Relaxed structures from a DFT study of a free-standing 0.76 nm thick (100) film of Rh (Fm-3m); 4 atomic layers, with 6.9 H atoms/nm² adsorbed in an ordered layer on the top face

They can include metastable forms, forms that only their symmetry keeps from distorting, and reference structures, such as a clean host or a free molecule. Many lattices were held, and may come from another functional.

A film (1 H and 8 Rh atoms), relaxed in PBEsol:
9
Lattice="2.6902 2.6902 0 -2.6902 2.6902 0 0 0 20.7" pbc="T T F"
Rh -1.336 1.356 7.584
Rh 1.355 1.355 7.584
Rh 0.009 0.012 9.39
Rh 0.01 2.701 9.382
Rh -1.334 1.358 11.296
Rh 1.358 1.358 11.296
Rh 0.013 0.013 13.096
Rh 0.013 2.704 13.106
H -2.642 2.655 14.668

A film (1 H and 8 Rh atoms), relaxed in PBEsol:
9
Lattice="2.6902 2.6902 0 -2.6902 2.6902 0 0 0 20.7" pbc="T T F"
Rh -1.344 1.349 7.559
Rh 1.343 1.349 7.557
Rh 0 2.704 9.358
Rh 0 5.378 9.359
Rh -1.328 1.353 11.259
Rh 1.339 1.353 11.253
Rh -2.665 2.696 13.087
Rh 0.025 2.701 13.086
H 0.748 1.353 13.99

A film (1 H and 8 Rh atoms), relaxed in PBEsol:
9
Lattice="2.6902 2.6902 0 -2.6902 2.6902 0 0 0 20.7" pbc="T T F"
Rh 1.337 1.352 7.485
Rh 1.337 4.042 7.488
Rh -0.008 2.697 9.291
Rh 2.682 2.697 9.291
Rh 1.337 1.352 11.178
Rh 1.337 4.042 11.186
Rh -0.008 2.697 13.026
Rh 2.682 2.697 13.026
H 1.337 1.352 13.58

A film (1 H and 8 Rh atoms), relaxed in r2SCAN:
9
Lattice="2.6902 2.6902 0 -2.6902 2.6902 0 0 0 20.7" pbc="T T F"
Rh 1.337 1.352 7.443
Rh 1.337 4.042 7.447
Rh -0.008 2.697 9.275
Rh 2.682 2.697 9.275
Rh 1.337 1.352 11.183
Rh 1.337 4.042 11.187
Rh -0.008 2.697 13.056
Rh 2.682 2.697 13.056
H 1.337 1.352 13.63

A film (1 H and 8 Rh atoms, net moment 2.1 μB), relaxed in r2SCAN:
9
Lattice="2.6902 2.6902 0 -2.6902 2.6902 0 0 0 20.7" pbc="T T F"
Rh 1.337 1.352 7.442
Rh 1.337 4.042 7.444
Rh -0.008 2.697 9.275
Rh 2.682 2.697 9.275
Rh 1.337 1.352 11.186
Rh 1.337 4.042 11.19
Rh -0.008 2.697 13.056
Rh 2.682 2.697 13.056
H 1.337 1.352 13.63

A film (1 H and 8 Rh atoms), relaxed in PBEsol:
9
Lattice="2.6902 2.6902 0 -2.6902 2.6902 0 0 0 20.7" pbc="T T F"
Rh -1.3 1.327 7.589
Rh -1.305 4.017 7.589
Rh -2.648 2.661 9.389
Rh 0.042 2.683 9.389
Rh -1.288 1.327 11.288
Rh -1.317 4.017 11.288
Rh -2.648 2.673 13.113
Rh 0.042 2.671 13.113
H 0.042 1.327 14.227

A film (1 H and 8 Rh atoms), relaxed in r2SCAN:
9
Lattice="2.6902 2.6902 0 -2.6902 2.6902 0 0 0 20.7" pbc="T T F"
Rh -1.302 1.327 7.548
Rh -1.303 4.017 7.548
Rh -2.648 2.659 9.376
Rh 0.042 2.685 9.376
Rh -1.286 1.327 11.293
Rh -1.319 4.017 11.293
Rh -2.648 2.67 13.147
Rh 0.042 2.674 13.147
H 0.042 1.327 14.255

A film (1 H and 8 Rh atoms, net moment 2.6 μB), relaxed in r2SCAN:
9
Lattice="2.6902 2.6902 0 -2.6902 2.6902 0 0 0 20.7" pbc="T T F"
Rh -1.302 1.327 7.542
Rh -1.303 4.017 7.542
Rh -2.648 2.664 9.375
Rh 0.042 2.68 9.375
Rh -1.291 1.327 11.297
Rh -1.314 4.017 11.297
Rh -2.648 2.677 13.146
Rh 0.042 2.667 13.146
H 0.042 1.327 14.265
